Relaxed structures from a DFT study of these cases:
- N on Si's site with added H near the interface of SiO2 on Si(001)
- N on Si's site near the interface of SiO2 on Si(001)

They can include metastable forms and reference structures, such as a clean host or a free molecule. Learned potentials proposed many of the starting structures, and made any amorphous part.

A periodic cell (H7O86Si166, charge -1), relaxed in r2SCAN:
259
Lattice="12.1738 0 0 0 12.1738 0 -0.3008 0.1299 29.8115" pbc="T T T"
O 5.954 6.06 0.079
Si 9.343 11.249 0.107
O 3.791 1.389 0.192
Si 2.441 8.947 0.395
Si 2.242 0.924 0.536
O 10.406 10.09 0.465
Si 4.468 5.549 0.634
Si 11.713 7.676 0.622
Si 7.096 10.567 0.617
Si 5.269 1.919 0.687
Si 11.891 3.906 0.725
Si 7.438 6.61 0.66
Si 9.541 3.282 0.88
O 9.863 0.309 0.998
Si 2.304 10.981 1.672
Si 3.493 7.339 1.81
Si 6.094 0.079 1.915
Si 1.101 2.434 1.944
Si 7.175 8.583 1.909
Si 10.89 9.426 1.913
Si 8.395 4.963 2.026
Si 12.086 5.868 1.974
Si 4.804 3.733 2.062
Si 9.645 1.398 2.21
Si 4.153 11.562 3.142
Si 5.294 8.013 3.218
Si 0.497 10.413 3.155
Si 2.902 3.14 3.311
Si 1.744 6.641 3.252
Si 9.012 9.078 3.305
Si 7.787 0.688 3.421
Si 11.564 1.782 3.442
Si 6.623 4.287 3.402
Si 10.23 5.551 3.377
Si 1.106 8.549 4.537
Si 3.528 1.222 4.561
Si 5.955 6.19 4.614
Si 4.732 9.802 4.622
Si 8.416 10.943 4.635
Si 10.857 3.676 4.682
Si 2.345 4.918 4.72
Si 9.627 7.341 4.746
Si 12.107 12.105 4.711
Si 7.188 2.482 4.776
Si 1.76 0.611 6.014
Si 5.318 1.837 6.021
Si 0.501 4.305 6.044
Si 4.181 5.531 6.035
Si 7.754 6.743 6.022
Si 11.501 7.97 6.01
Si 2.912 9.154 5.973
Si 6.58 10.363 6
Si 10.23 11.529 6.009
Si 9.047 3.07 6.067
Si 9.636 1.198 7.357
Si 1.129 2.459 7.367
Si 4.759 3.683 7.381
Si 8.385 4.915 7.373
Si 12.093 6.141 7.385
Si 3.557 7.355 7.38
Si 7.194 8.56 7.4
Si 10.869 9.755 7.413
Si 2.345 10.97 7.378
Si 5.974 12.191 7.373
Si 7.809 0.632 8.73
Si 11.453 1.807 8.679
Si 2.94 3.078 8.741
Si 10.206 5.565 8.675
Si 4.16 11.576 8.746
Si 6.591 4.274 8.756
Si 1.742 6.73 8.75
Si 5.388 7.939 8.768
Si 9.035 9.143 8.769
Si 0.52 10.399 8.759
Si 10.542 3.601 9.825
Si -0.085 0.063 10.123
Si 3.537 1.246 10.096
Si 7.183 2.441 10.111
Si 2.458 4.931 10.111
Si 6.024 6.108 10.136
Si 9.657 7.313 10.137
Si 1.137 8.56 10.098
Si 4.789 9.77 10.118
Si 8.431 10.997 10.097
H 11.827 3.932 10.838
Si 1.74 0.663 11.492
Si 5.355 1.838 11.455
Si 8.986 3.079 11.457
Si 4.216 5.515 11.535
Si 7.849 6.687 11.512
Si 11.503 7.925 11.462
Si 2.962 9.145 11.457
Si 6.614 10.399 11.468
Si 10.256 11.624 11.458
Si 0.935 4.377 11.749
Si 6.004 0.057 12.835
Si 9.702 1.308 12.819
Si 7.207 8.554 12.796
Si 10.85 9.769 12.773
Si 2.353 10.97 12.783
Si 4.821 3.644 12.86
Si 8.473 4.868 12.92
Si 0.022 6.162 12.885
Si 3.554 7.359 12.872
Si 1.28 2.456 12.981
Si 9.012 9.199 14.129
Si 0.52 10.329 14.101
Si 7.85 0.754 14.16
Si 11.523 1.908 14.219
Si 10.384 5.506 14.196
Si 5.397 7.99 14.185
Si 4.162 11.562 14.158
Si 6.606 4.226 14.284
Si 1.779 6.741 14.311
Si 3.116 3.007 14.351
Si 9.748 7.405 15.448
Si 8.398 11.074 15.438
Si -0.066 12.157 15.431
Si 6.005 6.165 15.502
Si 2.538 4.904 15.633
Si 1.085 8.588 15.613
Si 4.802 9.793 15.581
Si 3.649 1.108 15.681
Si 10.961 3.712 15.651
Si 7.187 2.393 15.759
Si 7.973 6.585 16.665
Si 10.304 11.453 16.727
Si 1.808 0.127 16.83
Si 6.486 10.927 16.801
Si 8.927 3.552 16.895
Si 11.27 8.482 16.91
Si 2.86 9.394 16.868
Si 5.598 1.04 17.035
Si 0.713 4.337 16.951
Si 4.338 5.588 17.043
O 8.328 5.062 17.153
O 10.735 9.971 17.285
O 2.375 10.865 17.391
O 0.402 5.799 17.605
H 4.833 4.38 17.771
H 10.053 0.174 17.89
O 7.867 7.603 17.94
O 1.249 0.802 18.208
O 1.069 3.395 18.245
O 3.096 8.453 18.209
O 6.938 10.151 18.196
O 9.271 3.103 18.44
O 11.355 7.861 18.425
Si 4.168 7.318 18.675
Si 7.061 8.668 18.835
Si 11.723 6.359 18.853
O 10.386 5.483 19.019
O 5.563 8.086 19.007
Si 1.599 2.112 19.067
Si 4.635 1.35 19.215
O 3.213 2.179 19.257
Si 9.689 4.153 19.608
O 4.369 12.023 19.824
O 3.726 6.724 20.15
O 5.62 2.157 20.225
O 0.445 6.337 20.181
O 7.866 8.8 20.23
O 8.408 4.63 20.443
O 0.806 1.988 20.479
O 10.778 3.429 20.525
H 2.155 11.016 20.574
O 6.072 5.706 20.806
Si 3.484 11.389 21.049
O 10.601 0.879 21.144
O 8.004 1.469 21.073
H 2.416 7.965 21.116
O 8.735 11.144 21.132
Si 11.551 2.203 21.201
Si 4.712 6.353 21.4
Si 6.563 2.035 21.53
Si 7.281 4.923 21.535
Si 8.137 9.699 21.545
Si 9.118 0.445 21.646
Si 0.549 6.934 21.672
O 4.213 10.085 21.675
O 1.739 8.019 21.799
O 11.329 7.649 22.057
O 3.363 0.341 22.212
O 6.754 3.518 22.152
O 5.087 7.694 22.212
O 4 5.242 22.331
O 6.731 9.83 22.322
O 9.204 9.039 22.543
O 0.768 5.658 22.645
Si 5.246 9.257 22.588
O 5.877 1.076 22.655
O 11.783 2.642 22.743
O 7.79 5.854 22.761
Si 4.346 1.133 23.214
O 3.902 2.681 23.168
O 9.967 4.563 23.208
Si 10.404 8.232 23.231
O 9.022 0.541 23.262
Si 3.872 4.227 23.585
Si 10.997 3.505 23.865
Si 8.958 5.65 23.863
O 9.756 7.029 24.113
Si 1.069 5.298 24.182
O 11.302 9.146 24.229
O 4.98 9.432 24.186
O 2.449 4.489 24.291
O 11.288 0.226 24.455
Si 9.84 0.929 24.591
O 4.247 0.453 24.688
O 5.037 4.507 24.681
O 10.092 2.515 24.763
O -0.099 4.322 24.752
O 1.135 6.666 25.023
O 1.693 11.99 24.956
O 4.792 7.05 25.119
O 8.374 5.109 25.259
Si 5.427 8.502 25.441
O 7.055 8.485 25.585
Si 0.215 12.155 25.6
Si 11.175 9.378 25.838
Si 3.081 12.274 25.758
O 9.05 0.433 25.884
Si 4.933 5.62 25.855
O 9.58 9.425 26.082
O -0.249 10.752 26.302
O 0.305 1.321 26.548
Si 1.111 7.375 26.474
O 2.255 8.521 26.487
O 11.857 8.133 26.637
Si 8.063 9.257 26.605
O 2.899 1.392 26.726
Si 7.733 5.069 26.737
O 6.268 5.751 26.742
O 3.307 11.001 26.721
O 3.66 5.256 26.759
O 7.44 10.742 26.794
O 4.812 8.968 26.869
O 7.428 3.546 27.166
Si 3.316 9.474 27.249
Si 8.257 12.087 27.172
Si 1.544 1.927 27.451
O 1.736 3.548 27.595
O 1.371 6.206 27.582
O 7.244 1.03 27.731
O 8.72 5.864 27.748
Si 2.462 5.003 27.805
O 8.155 8.459 28.003
O 9.3 11.724 28.349
Si 7.258 2.508 28.388
Si 8.72 7.143 28.784
O 3.005 9.377 28.833
O 1.249 1.209 28.872
H -0.181 4.274 29.126
O 5.864 2.603 29.22
H 6.021 10.493 29.174
O 8.536 2.789 29.328
O 3.141 5.145 29.267
O 10.252 7.418 29.304
O 0.646 8.459 29.787

A periodic cell (H7O86Si166, net moment 1 μB), relaxed in r2SCAN:
259
Lattice="12.1738 0 0 0 12.1738 0 -0.3008 0.1299 29.8115" pbc="T T T"
O 5.972 6.081 0.095
Si 9.358 11.265 0.103
O 3.812 1.411 0.198
Si 2.457 8.963 0.391
Si 2.263 0.943 0.528
O 10.414 10.098 0.46
Si 4.484 5.563 0.633
Si 11.726 7.694 0.624
Si 7.112 10.585 0.617
Si 5.289 1.939 0.692
Si 11.908 3.924 0.722
Si 7.459 6.629 0.665
Si 9.561 3.294 0.884
O 9.884 0.311 1.014
Si 2.326 11.004 1.663
Si 3.509 7.355 1.806
Si 6.113 0.096 1.919
Si 1.116 2.451 1.941
Si 7.198 8.607 1.917
Si 10.906 9.453 1.91
Si 8.412 4.976 2.027
Si 12.102 5.884 1.973
Si 4.821 3.75 2.069
Si 9.663 1.407 2.214
Si 0.518 10.451 3.137
Si 4.17 11.578 3.14
Si 5.309 8.034 3.214
Si 2.916 3.156 3.312
Si 1.762 6.657 3.251
Si 9.036 9.114 3.314
Si 7.804 0.705 3.429
Si 11.583 1.801 3.443
Si 6.642 4.301 3.407
Si 10.246 5.573 3.374
Si 1.134 8.589 4.506
Si 3.544 1.236 4.56
Si 5.964 6.208 4.608
Si 4.748 9.819 4.62
Si 10.874 3.697 4.684
Si 2.357 4.932 4.72
Si 9.647 7.365 4.742
Si 8.441 10.977 4.666
Si -0.046 12.128 4.716
Si 7.205 2.497 4.786
Si 1.78 0.619 6.018
Si 5.332 1.847 6.02
Si 0.512 4.315 6.047
Si 4.196 5.542 6.033
Si 7.767 6.774 6.013
Si 11.529 8.024 5.97
Si 2.928 9.167 5.964
Si 6.59 10.385 6.005
Si 10.263 11.577 6.043
Si 9.07 3.088 6.074
Si 8.361 4.938 7.342
Si -0.048 6.204 7.322
Si 5.982 0.034 7.378
Si 9.666 1.244 7.402
Si 1.147 2.465 7.373
Si 4.775 3.688 7.381
Si 3.558 7.361 7.376
Si 7.197 8.576 7.403
Si 10.879 9.773 7.413
Si 2.359 10.97 7.381
Si 10.141 5.877 8.484
Si 7.816 0.66 8.734
Si 11.527 1.773 8.742
Si 2.964 3.07 8.745
Si 6.596 4.289 8.762
Si 1.749 6.713 8.753
Si 5.383 7.948 8.764
Si 9.027 9.196 8.765
Si 0.544 10.36 8.759
Si 4.174 11.573 8.75
H 10.659 4.624 9.408
Si 3.57 1.238 10.101
Si 7.235 2.473 10.112
Si 2.375 4.884 10.114
Si 5.98 6.103 10.135
Si 9.608 7.387 10.147
Si 1.133 8.526 10.1
Si 4.786 9.766 10.122
Si 8.425 11.03 10.106
Si -0.053 12.172 10.132
Si 11.023 3.361 10.361
Si 1.759 0.645 11.497
Si 5.402 1.84 11.455
Si 9.038 3.052 11.529
Si 4.171 5.486 11.527
Si 7.813 6.672 11.511
Si 11.487 7.908 11.462
Si 2.954 9.125 11.453
Si 6.612 10.393 11.469
Si 10.262 11.61 11.467
Si 0.64 4.234 11.554
Si -0.031 6.084 12.823
Si 7.191 8.541 12.797
Si 10.834 9.747 12.778
Si 2.341 10.946 12.785
Si 6 12.213 12.842
Si 9.678 1.255 12.867
Si 4.815 3.627 12.862
Si 8.455 4.862 12.93
Si 3.537 7.336 12.865
Si 1.23 2.445 12.951
Si 8.994 9.177 14.134
Si 0.503 10.311 14.102
Si 7.827 0.709 14.197
Si 11.506 1.885 14.236
Si 10.364 5.496 14.204
Si 5.379 7.966 14.18
Si 4.149 11.538 14.151
Si 3.087 2.985 14.331
Si 6.588 4.213 14.291
Si 1.743 6.681 14.264
Si -0.091 12.136 15.441
Si 5.984 6.151 15.505
Si 9.728 7.385 15.454
Si 8.371 11.032 15.469
Si 2.517 4.875 15.618
Si 1.058 8.531 15.572
Si 4.784 9.768 15.571
Si 3.615 1.079 15.664
Si 10.932 3.697 15.656
Si 7.16 2.375 15.765
Si 7.95 6.575 16.67
Si 10.286 11.422 16.743
Si 1.786 0.087 16.832
Si 2.838 9.338 16.836
Si 6.45 10.906 16.813
Si 8.897 3.537 16.905
Si 0.693 4.311 16.942
Si 11.26 8.449 16.905
Si 5.56 1.03 17.028
Si 4.315 5.558 17.034
O 8.296 5.047 17.15
O 10.745 9.944 17.28
O 2.329 10.803 17.348
O 0.42 5.771 17.613
H 4.809 4.333 17.733
H 10.037 0.138 17.909
O 7.853 7.607 17.931
O 1.271 0.749 18.229
O 1.043 3.337 18.208
O 3.074 8.408 18.18
O 6.888 10.141 18.213
O 9.24 3.086 18.445
O 11.359 7.831 18.415
Si 4.147 7.283 18.672
Si 7.035 8.654 18.842
Si 11.724 6.329 18.853
O 10.383 5.452 18.986
O 5.542 8.054 18.988
Si 1.591 2.084 19.065
Si 4.619 1.348 19.218
O 3.203 2.186 19.25
Si 9.678 4.14 19.607
O 4.343 12.02 19.814
O 3.713 6.703 20.149
O 5.622 2.147 20.211
O 0.425 6.308 20.191
O 7.843 8.789 20.232
O 8.407 4.64 20.442
O 0.797 1.975 20.473
O 10.77 3.414 20.513
H 2.14 11.013 20.583
O 6.068 5.709 20.804
O 10.596 0.868 21.141
O 8.005 1.469 21.07
H 2.411 7.95 21.104
O 8.72 11.141 21.115
Si 3.47 11.389 21.053
Si 11.543 2.192 21.199
Si 4.707 6.35 21.404
Si 6.562 2.032 21.522
Si 7.276 4.925 21.534
Si 8.128 9.696 21.542
Si 9.112 0.436 21.642
Si 0.543 6.925 21.676
O 4.211 10.092 21.675
O 1.729 8.014 21.781
O 6.747 3.516 22.139
O 11.327 7.644 22.062
O 3.357 0.35 22.207
O 5.074 7.698 22.202
O 4.004 5.242 22.342
O 6.727 9.827 22.324
O 9.207 9.043 22.531
O 5.873 1.073 22.644
Si 5.24 9.259 22.588
O 11.777 2.643 22.735
O 0.773 5.656 22.653
O 7.783 5.851 22.765
Si 4.345 1.134 23.211
O 3.905 2.683 23.173
O 9.973 4.577 23.203
Si 10.402 8.238 23.231
O 9.019 0.524 23.258
Si 3.875 4.227 23.596
Si 10.994 3.508 23.859
Si 8.959 5.657 23.861
O 9.745 7.041 24.114
Si 1.071 5.293 24.191
O 11.299 9.151 24.229
O 4.977 9.433 24.186
O 2.453 4.489 24.305
O 11.287 0.237 24.458
Si 9.835 0.931 24.584
O 4.25 0.451 24.683
O 10.077 2.52 24.745
O 5.042 4.505 24.692
O -0.098 4.313 24.753
O 1.131 6.66 25.036
O 1.693 12.002 24.954
O 4.809 7.052 25.12
O 8.383 5.115 25.262
Si 5.433 8.508 25.442
O 7.061 8.499 25.591
Si 0.217 12.166 25.6
Si 11.18 9.386 25.838
Si 3.083 12.281 25.754
O 9.044 0.445 25.882
Si 4.944 5.625 25.859
O 9.585 9.438 26.09
O -0.243 10.76 26.302
Si 1.113 7.38 26.479
O 2.258 8.525 26.489
O 0.309 1.33 26.552
O 11.861 8.143 26.642
Si 8.068 9.27 26.609
O 2.906 1.402 26.722
Si 7.747 5.079 26.739
O 3.306 11.009 26.721
O 3.67 5.272 26.768
O 6.279 5.753 26.752
O 7.445 10.753 26.812
O 4.816 8.975 26.869
O 7.455 3.556 27.176
Si 3.321 9.482 27.243
Si 8.263 12.101 27.175
Si 1.553 1.94 27.444
O 1.746 3.56 27.6
O 1.379 6.219 27.598
O 7.252 1.04 27.748
Si 2.471 5.016 27.81
O 8.732 5.877 27.754
O 8.163 8.473 28.01
Si 7.278 2.521 28.395
O 9.316 11.748 28.351
Si 8.734 7.157 28.783
O 3.016 9.388 28.832
O 1.264 1.227 28.873
H -0.166 4.291 29.124
O 5.888 2.627 29.236
H 6.023 10.508 29.185
O 8.557 2.794 29.34
O 3.155 5.153 29.274
O 10.263 7.432 29.314
O 0.659 8.477 29.798

A periodic cell (H7O86Si166, charge -1), relaxed in r2SCAN:
259
Lattice="12.1738 0 0 0 12.1738 0 -0.3008 0.1299 29.8115" pbc="T T T"
O 5.977 6.075 0.095
Si 9.36 11.241 0.108
O 3.822 1.391 0.2
Si 2.465 8.954 0.409
Si 2.274 0.923 0.543
O 10.432 10.104 0.497
Si 4.491 5.556 0.642
Si 11.733 7.681 0.638
Si 7.12 10.557 0.633
Si 5.301 1.92 0.695
Si 11.919 3.913 0.741
Si 7.462 6.621 0.677
Si 9.57 3.296 0.901
O 9.851 0.334 0.966
Si 2.326 10.984 1.687
Si 3.522 7.345 1.824
Si 6.125 0.079 1.924
Si 7.215 8.587 1.943
Si 10.918 9.43 1.939
Si 1.126 2.431 1.951
Si 8.421 4.976 2.039
Si 12.109 5.873 1.988
Si 4.836 3.734 2.065
Si 9.666 1.392 2.208
Si 4.184 11.563 3.145
Si 5.329 8.011 3.241
Si 0.528 10.402 3.18
Si 2.935 3.137 3.311
Si 1.769 6.656 3.263
Si 9.055 9.076 3.348
Si 7.817 0.685 3.436
Si 11.585 1.763 3.439
Si 6.651 4.287 3.413
Si 10.251 5.568 3.392
Si 3.55 1.216 4.564
Si 5.995 6.183 4.645
Si 1.098 8.534 4.577
Si 4.756 9.808 4.629
Si 10.874 3.671 4.666
Si 2.376 4.92 4.702
Si 8.455 10.956 4.673
Si -0.04 12.1 4.727
Si 7.213 2.482 4.79
Si 9.699 7.349 4.797
Si 1.788 0.599 6.024
Si 5.336 1.836 6.021
Si 0.536 4.266 5.989
Si 4.203 5.529 6.042
Si 7.809 6.744 6.049
Si 2.932 9.153 5.965
Si 6.601 10.37 6.013
Si 9.072 3.077 6.082
Si 11.577 7.851 6.114
Si 10.273 11.541 6.058
Si 9.673 1.224 7.397
Si 1.14 2.451 7.356
Si 4.767 3.671 7.387
Si 8.399 4.911 7.409
Si 3.591 7.372 7.375
Si 7.221 8.564 7.411
Si 10.902 9.719 7.4
Si 2.363 10.956 7.38
Si 5.988 12.197 7.38
Si 0.016 5.868 7.596
H 0.417 4.561 8.595
Si 7.822 0.65 8.735
Si 11.491 1.873 8.737
Si 2.939 3.087 8.736
Si 4.171 11.576 8.749
Si 6.585 4.272 8.76
Si 10.196 5.531 8.776
Si 1.811 6.771 8.774
Si 5.406 7.945 8.769
Si 9.057 9.163 8.767
Si 0.526 10.404 8.754
Si -0.081 0.066 10.108
Si 3.559 1.256 10.087
Si 7.233 2.466 10.121
Si 10.899 3.713 10.092
Si 2.369 4.912 10.109
Si 5.986 6.096 10.14
Si 9.615 7.327 10.144
Si 1.133 8.576 10.098
Si 4.788 9.77 10.119
Si 8.436 11.008 10.099
Si 5.388 1.85 11.447
Si 1.741 0.671 11.479
Si 9.072 3.102 11.468
Si 0.564 4.289 11.466
Si 4.168 5.49 11.526
Si 7.807 6.687 11.521
Si 11.48 7.929 11.452
Si 2.952 9.15 11.456
Si 6.612 10.401 11.465
Si 10.259 11.633 11.457
Si 5.993 0.055 12.832
Si 9.672 1.3 12.829
Si -0.034 6.106 12.813
Si 7.18 8.554 12.801
Si 10.831 9.769 12.766
Si 2.333 10.975 12.775
Si 1.182 2.498 12.891
Si 4.814 3.643 12.858
Si 8.445 4.863 12.921
Si 3.535 7.35 12.858
Si 8.99 9.201 14.125
Si 0.498 10.331 14.092
Si 4.139 11.562 14.142
Si 7.826 0.747 14.17
Si 11.494 1.906 14.212
Si 10.354 5.518 14.189
Si 5.367 7.987 14.181
Si 3.05 3.017 14.288
Si 6.582 4.229 14.289
Si 1.735 6.705 14.253
Si 9.719 7.406 15.446
Si 8.366 11.066 15.447
Si -0.102 12.159 15.423
Si 5.976 6.168 15.501
Si 3.588 1.111 15.639
Si 10.924 3.717 15.639
Si 2.503 4.897 15.604
Si 1.05 8.554 15.565
Si 4.769 9.791 15.565
Si 7.156 2.397 15.758
Si 7.943 6.593 16.664
Si 10.278 11.444 16.728
Si 1.77 0.111 16.815
Si 2.825 9.365 16.832
Si 6.44 10.931 16.791
Si 8.895 3.559 16.895
Si 0.683 4.328 16.93
Si 11.251 8.471 16.895
Si 5.541 1.055 17.006
Si 4.301 5.579 17.025
O 8.297 5.069 17.155
O 10.732 9.966 17.274
O 2.316 10.832 17.345
O 0.4 5.787 17.604
H 4.788 4.361 17.743
H 10.034 0.158 17.898
O 7.842 7.624 17.93
O 1.256 0.775 18.215
O 1.042 3.366 18.207
O 3.062 8.436 18.182
O 6.884 10.165 18.194
O 9.245 3.108 18.438
O 11.353 7.855 18.41
Si 4.137 7.307 18.661
Si 11.716 6.354 18.846
Si 7.024 8.679 18.827
O 10.375 5.482 19.005
O 5.531 8.081 18.985
Si 1.584 2.104 19.054
Si 4.611 1.356 19.202
O 3.195 2.193 19.252
Si 9.673 4.159 19.603
O 4.34 12.03 19.811
O 3.708 6.723 20.144
O 5.618 2.151 20.201
O 0.431 6.331 20.178
O 7.828 8.815 20.222
O 8.398 4.644 20.442
O 0.79 1.992 20.465
O 10.762 3.432 20.515
H 2.14 11.012 20.58
O 6.063 5.722 20.801
Si 3.469 11.397 21.048
O 10.591 0.882 21.139
O 8 1.479 21.075
H 2.409 7.959 21.102
O 8.718 11.152 21.125
Si 11.538 2.208 21.193
Si 4.7 6.363 21.395
Si 6.552 2.038 21.514
Si 7.266 4.931 21.531
Si 8.122 9.706 21.538
Si 9.11 0.449 21.646
Si 0.542 6.936 21.667
O 4.212 10.105 21.682
O 1.729 8.025 21.781
O 6.731 3.523 22.133
O 11.324 7.65 22.053
O 3.346 0.356 22.204
O 5.07 7.707 22.203
O 3.997 5.252 22.332
O 6.726 9.834 22.332
O 9.201 9.042 22.521
O 5.864 1.077 22.636
O 0.771 5.666 22.644
Si 5.238 9.267 22.593
O 11.775 2.652 22.732
O 7.774 5.852 22.767
Si 4.337 1.139 23.206
O 3.9 2.689 23.165
O 9.962 4.574 23.204
Si 10.396 8.239 23.223
O 9.025 0.538 23.263
Si 3.872 4.234 23.585
Si 10.992 3.513 23.859
Si 8.95 5.656 23.862
O 9.742 7.04 24.104
Si 1.07 5.303 24.182
O 11.294 9.151 24.223
O 4.977 9.432 24.192
O 2.448 4.492 24.291
O 11.299 0.242 24.455
Si 9.846 0.933 24.59
O 4.247 0.454 24.677
O -0.102 4.327 24.746
O 5.039 4.51 24.68
O 10.087 2.522 24.754
O 1.14 6.668 25.027
O 1.697 11.994 24.957
O 4.802 7.05 25.123
O 8.38 5.117 25.264
Si 5.431 8.504 25.447
O 7.058 8.488 25.593
Si 0.221 12.162 25.603
Si 11.177 9.38 25.833
Si 3.087 12.277 25.756
O 9.066 0.433 25.888
Si 4.94 5.62 25.858
O 9.582 9.425 26.083
O -0.248 10.755 26.296
Si 1.117 7.377 26.479
O 2.26 8.524 26.495
O 0.316 1.321 26.56
O 11.862 8.137 26.633
Si 8.067 9.262 26.611
O 2.911 1.397 26.722
Si 7.745 5.076 26.745
O 6.274 5.745 26.748
O 3.314 11.003 26.718
O 3.666 5.257 26.76
O 7.445 10.75 26.795
O 4.817 8.97 26.875
O 7.456 3.551 27.175
Si 8.28 12.083 27.179
Si 3.323 9.479 27.255
Si 1.56 1.928 27.458
O 1.751 3.549 27.608
O 1.379 6.208 27.587
O 7.289 1.035 27.756
Si 2.474 5.008 27.815
O 8.729 5.88 27.755
O 8.166 8.47 28.013
O 9.325 11.688 28.344
Si 7.295 2.518 28.403
Si 8.737 7.155 28.796
O 3.016 9.387 28.839
O 1.278 1.204 28.879
H -0.161 4.277 29.139
O 5.897 2.605 29.23
H 6.034 10.47 29.199
O 8.569 2.82 29.34
O 3.162 5.158 29.271
O 10.268 7.433 29.316
O 0.67 8.461 29.807
